Relaxed point defects in Nb4P2S21 (C2)

Each is one defect in a periodic cell, named by the atoms that it adds and removes. Nearby atoms may have rearranged, and its site needn't be the most stable one. Unless it was free, the lattice is the bulk crystal's, which may come from another functional.

One interstitial H atom (HNb16P8S84, atomic moments summing to 0.6 μB), loosely relaxed in r2SCAN+rVV10:
109
Lattice="13.0493 3.7537 -0.0563 0 15.0148 0 -2.8926 7.5074 12.7223" pbc="T T T"
S 1.827 8.064 0.143
S 1.9 15.619 0.167
Nb 9.178 10.336 0.359
Nb 9.247 17.838 0.358
S 8.933 7.759 0.501
S 9.059 15.253 0.495
S 1.618 6.16 0.843
S 1.67 13.717 0.861
S 5.293 8.012 1.02
S 5.364 15.522 1.015
S 12.281 6.576 1.503
S 5.147 6.079 1.581
S 5.205 13.591 1.577
S 7.045 10.495 1.827
S 7.118 17.963 1.826
S -0.41 10.832 1.949
S 8.417 4.502 2.118
S 8.357 12.034 2.089
Nb 3.181 7.535 2.227
Nb 3.256 15.061 2.244
P 9.527 7.868 2.411
P 9.626 15.363 2.412
S 3.334 10.118 2.461
S 3.491 17.632 2.525
S 10.486 9.671 2.606
S 10.551 17.178 2.638
S 10.995 13.771 2.797
S 10.864 6.281 2.85
S 0.695 4.193 3.623
S 0.555 11.621 3.577
S 1.013 8.212 3.692
S 1.114 15.767 3.711
S 8.107 7.787 3.826
S 8.191 15.248 3.809
P 1.909 17.686 3.753
P 1.936 10.029 3.895
Nb 8.332 10.382 4.061
Nb 8.382 17.85 4.066
S 3.171 5.887 4.19
S 3.223 13.377 4.173
S 4.469 7.456 4.465
S 4.532 14.909 4.488
S 6.392 11.871 4.712
S 6.434 19.34 4.704
S 6.218 9.941 5.276
S 6.26 17.403 5.278
S 9.902 11.775 5.434
H 3.951 17.707 5.515
S 9.936 19.227 5.461
S 2.538 10.184 5.798
S 2.634 17.657 5.82
Nb 2.352 7.568 5.94
Nb 2.406 15.035 5.936
S 9.714 9.865 6.12
S 9.727 17.322 6.154
S 0.394 6.124 6.516
S 0.405 13.663 6.498
Nb 7.763 11.314 6.711
Nb 7.782 18.794 6.725
S 7.558 13.921 6.894
S 7.586 21.397 6.875
S 0.21 8.028 7.221
S 0.27 15.573 7.195
S 3.876 6.157 7.367
S 3.895 13.625 7.395
S 3.74 8.087 7.94
S 3.782 15.56 7.955
S 5.649 11.187 8.197
S 5.646 18.687 8.179
S 6.925 9.618 8.456
S 6.919 17.118 8.47
Nb 1.771 6.634 8.589
Nb 1.781 14.134 8.59
P 8.194 13.758 8.786
P 8.19 21.247 8.779
S 1.952 11.54 8.853
S 1.952 19.045 8.869
S 9.11 11.933 8.962
S 9.1 19.423 8.988
S 9.573 15.35 9.079
S 9.572 22.838 9.063
S -0.836 10.058 9.815
S -0.832 17.569 9.849
S -0.412 13.478 10.003
S -0.404 20.99 10.034
P 0.502 11.658 10.235
S 6.794 21.346 10.215
S 6.828 13.843 10.251
P 0.511 19.172 10.259
Nb 6.941 11.251 10.429
Nb 6.909 18.76 10.439
S 1.776 8.295 10.553
S 1.758 15.791 10.554
S 10.56 14.57 10.699
S 10.55 22.084 10.701
S 3.03 14.223 10.838
S 3.054 21.744 10.823
S 4.96 9.821 11.083
S 4.923 17.325 11.059
S 4.789 19.257 11.626
S 4.844 11.753 11.657
S 8.429 17.337 11.819
S 8.464 24.81 11.772
S 1.027 11.535 12.163
S 1.059 19.055 12.182
Nb 0.882 14.124 12.298
Nb 0.929 21.646 12.304
S 8.353 11.707 12.481
S 8.273 19.245 12.519

One interstitial H atom (HNb16P8S84, charge +1), loosely relaxed in HSE06:
109
Lattice="13.0493 3.7537 -0.0563 0 15.0148 0 -2.8926 7.5074 12.7223" pbc="T T T"
S 1.814 8.025 0.12
S 1.812 15.495 0.119
Nb 9.247 10.357 0.375
Nb 9.184 17.901 0.367
S 8.998 7.803 0.515
S 8.904 15.312 0.542
S 1.677 6.126 0.799
S 1.678 13.6 0.808
H 7.597 15.263 0.874
S 5.241 8.083 0.98
S 5.251 15.533 0.982
S 5.149 6.168 1.557
S 5.122 13.613 1.567
S 7.132 10.506 1.845
S 12.559 7.068 1.893
S 7.094 18.034 1.852
S -0.432 10.93 1.991
S 8.407 4.533 2.126
S 8.432 12.027 2.126
Nb 3.161 7.546 2.187
Nb 3.158 15.032 2.194
S 3.23 2.582 2.377
P 9.572 7.899 2.424
S 3.216 10.119 2.405
S 10.508 9.694 2.642
P 9.607 15.401 2.562
S 10.512 17.201 2.615
S 10.961 13.801 2.713
S 10.913 6.307 2.809
S 0.492 4.053 3.569
S 0.997 8.156 3.662
S 0.494 11.555 3.686
S 1.003 15.662 3.654
S 8.147 7.803 3.82
P 1.871 17.498 3.84
P 1.884 9.974 3.881
S 8.146 15.292 3.865
S 3.188 5.904 4.141
Nb 8.372 10.376 4.09
Nb 8.362 17.915 4.092
S 3.19 13.418 4.169
S 4.41 7.489 4.427
S 4.412 15.007 4.423
S 6.461 11.849 4.741
S 6.469 19.397 4.748
S 6.272 9.935 5.3
S 6.266 17.486 5.311
S 9.928 11.725 5.486
S 9.935 19.261 5.456
S 2.491 17.664 5.728
S 2.505 10.124 5.767
Nb 2.323 7.537 5.913
Nb 2.324 15.081 5.913
S 9.719 9.82 6.13
S 9.726 17.363 6.118
S 0.406 6.077 6.516
S 0.408 13.621 6.527
Nb 7.8 11.278 6.739
Nb 7.815 18.821 6.74
S 7.62 13.856 6.928
S 7.636 21.399 6.93
S 0.201 7.976 7.179
S 0.204 15.524 7.179
S 3.851 6.169 7.326
S 3.861 13.738 7.342
S 3.681 8.078 7.905
S 3.671 15.65 7.906
S 5.702 11.233 8.218
S 5.735 18.749 8.23
S 6.903 9.63 8.488
S 6.956 17.158 8.481
Nb 1.763 6.616 8.556
Nb 1.766 14.171 8.564
S 2.003 11.597 8.833
P 8.272 13.699 8.808
S 1.982 19.06 8.826
P 8.277 21.242 8.813
S 9.117 11.853 8.997
S 9.651 15.266 9.038
S 9.143 19.406 8.989
S 9.647 22.816 9.068
S -0.739 10.084 9.816
S -0.777 17.568 9.834
S -0.368 13.482 10.008
S -0.371 20.958 10.009
P 0.576 11.69 10.224
P 0.56 19.158 10.222
S 6.933 13.813 10.287
S 6.927 21.34 10.286
S 1.727 8.264 10.521
Nb 6.947 11.251 10.451
S 1.726 15.815 10.525
Nb 6.99 18.769 10.464
S -2.404 10.805 10.726
S -2.421 18.325 10.749
S 3.014 14.284 10.8
S 3.013 21.742 10.802
S 4.921 9.906 11.082
S 5.005 17.376 11.084
S 4.87 11.823 11.652
S 4.902 19.288 11.661
S 8.463 17.321 11.841
S 8.372 24.771 11.832
S 1.13 11.592 12.139
S 1.122 19.066 12.137
Nb 0.901 14.155 12.271
Nb 0.898 21.62 12.267
S 8.331 11.655 12.525
S 8.354 19.217 12.528

One interstitial H atom (HNb16P8S84, atomic moments summing to 0.6 μB), loosely relaxed in HSE06:
109
Lattice="13.0493 3.7537 -0.0563 0 15.0148 0 -2.8926 7.5074 12.7223" pbc="T T T"
S 1.813 8.046 0.16
S 1.879 15.611 0.187
Nb 9.206 10.348 0.358
Nb 9.271 17.84 0.357
S 8.962 7.795 0.519
S 9.074 15.28 0.511
S 1.622 6.149 0.833
S 1.661 13.717 0.854
S 5.247 8.002 1.008
S 5.308 15.518 1.008
S 12.286 6.629 1.508
S 5.098 6.087 1.575
S 5.147 13.604 1.571
S 7.103 10.488 1.838
S 7.172 17.952 1.836
S -0.419 10.83 1.978
S 8.441 4.489 2.116
S 8.386 12.029 2.094
Nb 3.155 7.522 2.219
Nb 3.222 15.057 2.24
P 9.556 7.898 2.421
S 3.29 10.086 2.443
P 9.639 15.39 2.42
S 3.433 17.612 2.515
S 10.486 9.704 2.604
S 10.551 17.2 2.63
S 10.877 6.322 2.844
S 10.982 13.809 2.821
S 0.548 11.579 3.605
S 0.673 4.172 3.676
S 1.013 8.182 3.691
S 1.114 15.752 3.721
S 8.152 7.826 3.84
S 8.22 15.285 3.822
P 1.88 17.669 3.767
P 1.916 9.997 3.888
Nb 8.363 10.396 4.067
Nb 8.41 17.861 4.073
S 3.152 5.9 4.193
S 3.196 13.386 4.169
S 4.415 7.47 4.453
S 4.484 14.913 4.477
S 6.446 11.863 4.718
S 6.487 19.325 4.711
S 6.267 9.95 5.282
S 6.315 17.408 5.287
S 9.908 11.774 5.451
H 3.919 17.672 5.507
S 9.941 19.236 5.468
S 2.524 10.149 5.782
S 2.609 17.61 5.809
Nb 2.326 7.564 5.94
Nb 2.391 15.024 5.939
S 9.727 9.871 6.109
S 9.746 17.338 6.136
S 0.384 6.136 6.526
S 0.399 13.674 6.51
Nb 7.789 11.303 6.715
Nb 7.813 18.783 6.726
S 7.577 13.88 6.906
S 7.604 21.36 6.888
S 0.207 8.033 7.204
S 0.278 15.576 7.183
S 3.828 6.176 7.363
S 3.85 13.62 7.386
S 3.684 8.087 7.94
S 3.741 15.535 7.953
S 5.699 11.198 8.204
S 5.703 18.701 8.189
S 6.944 9.626 8.455
S 6.944 17.129 8.473
Nb 1.741 6.649 8.582
Nb 1.758 14.14 8.582
S 1.918 11.571 8.839
P 8.213 13.719 8.791
P 8.213 21.218 8.783
S 1.921 19.085 8.857
S 9.112 11.899 8.962
S 9.104 19.396 8.986
S 9.579 22.801 9.036
S 9.575 15.304 9.053
S -0.83 10.092 9.797
S -0.824 17.609 9.826
S -0.41 13.499 10.007
S -0.407 21.018 10.036
P 0.484 11.682 10.226
P 0.492 19.204 10.248
S 6.844 21.32 10.232
S 6.868 13.805 10.262
Nb 6.967 11.235 10.434
Nb 6.939 18.754 10.443
S 1.734 15.776 10.549
S 1.744 8.286 10.553
S 10.565 14.569 10.672
S 10.558 22.088 10.671
S 2.977 14.206 10.829
S 2.993 21.734 10.816
S 5.007 9.821 11.085
S 4.973 17.341 11.067
S 4.841 19.256 11.637
S 4.89 11.736 11.66
S 8.431 17.336 11.831
S 8.463 24.81 11.787
S 1.005 11.561 12.147
S 1.029 19.09 12.166
Nb 0.858 14.128 12.296
Nb 0.895 21.658 12.306
S 8.363 11.695 12.469
S 8.289 19.236 12.503

One interstitial H atom (HNb16P8S84, charge -1), loosely relaxed in HSE06:
109
Lattice="13.0493 3.7537 -0.0563 0 15.0148 0 -2.8926 7.5074 12.7223" pbc="T T T"
H 11.723 6.504 0.239
S 1.831 7.967 0.258
Nb 9.243 10.388 0.299
S 1.86 15.67 0.271
Nb 9.303 17.762 0.305
S 9.016 7.842 0.458
S 9.103 15.207 0.504
S 1.629 13.777 0.941
S 1.634 6.076 0.952
S 5.284 7.876 1.114
S 5.261 15.585 1.081
S 12.415 6.959 1.295
S 5.129 13.669 1.65
S 5.085 5.965 1.682
S 7.138 10.472 1.775
S 7.221 17.924 1.794
S 8.506 4.455 2.038
S -0.352 10.775 1.993
S 8.384 12.04 2.042
Nb 3.179 7.45 2.319
P 9.669 7.934 2.348
Nb 3.195 15.113 2.342
P 9.689 15.35 2.407
S 10.537 9.772 2.536
S 3.351 10.018 2.501
S 10.602 17.161 2.575
S 11.041 6.409 2.685
S 3.392 17.637 2.661
S 11.034 13.775 2.829
S 0.606 11.554 3.608
S 8.279 7.81 3.779
S 1.044 8.161 3.77
S 8.275 15.267 3.813
S 1.125 15.782 3.846
P 1.968 9.968 3.939
S 0.73 4.19 3.981
Nb 8.405 10.394 4.005
Nb 8.464 17.85 4.028
P 1.949 17.684 4.105
S 3.18 13.383 4.223
S 3.142 5.857 4.31
S 4.44 7.423 4.54
S 4.477 14.899 4.554
S 6.461 11.823 4.665
S 6.525 19.297 4.653
S 6.317 9.904 5.214
S 6.37 17.39 5.234
S 9.918 11.796 5.404
S 9.991 19.242 5.412
S 2.566 10.145 5.832
Nb 2.349 7.554 6.022
S 9.774 9.885 6.043
Nb 2.394 15.018 6.033
S 2.743 17.519 5.97
S 9.81 17.346 6.087
S 0.395 6.15 6.59
S 0.417 13.604 6.609
Nb 7.81 11.273 6.66
Nb 7.862 18.776 6.664
S 7.649 21.357 6.807
S 7.555 13.845 6.885
S 0.232 8.049 7.282
S 0.267 15.501 7.295
S 3.842 13.552 7.449
S 3.831 6.16 7.457
S 3.696 8.075 8.031
S 3.749 15.457 8.056
S 5.751 18.7 8.126
S 5.721 11.136 8.152
S 6.984 9.574 8.384
S 6.992 17.133 8.427
Nb 1.74 6.65 8.663
Nb 1.765 14.075 8.672
P 8.259 21.227 8.701
P 8.214 13.672 8.759
S 1.922 11.499 8.926
S 9.129 11.858 8.911
S 1.907 19.088 8.946
S 9.142 19.407 8.928
S 9.566 15.266 9.02
S 9.642 22.789 8.954
S -0.846 10.051 9.826
S -0.809 17.603 9.928
S -0.409 13.441 10.101
S -0.425 21.029 10.108
S 6.878 21.348 10.14
S 6.887 13.732 10.249
P 0.484 11.624 10.303
P 0.491 19.226 10.342
Nb 6.994 11.156 10.38
Nb 6.977 18.784 10.376
S 1.733 8.295 10.622
S 10.534 14.535 10.653
S 1.756 15.7 10.664
S 10.533 22.105 10.658
S 2.983 14.116 10.929
S 2.972 21.741 10.911
S 5.052 9.716 11.029
S 5.014 17.369 11.007
S 4.908 11.63 11.597
S 4.874 19.284 11.57
S 8.482 24.701 11.714
S 8.483 17.404 11.781
S 0.973 11.468 12.229
S 0.999 19.123 12.269
S 8.407 11.575 12.412
Nb 0.866 14.041 12.396
S 8.308 19.305 12.441
Nb 0.863 21.696 12.393
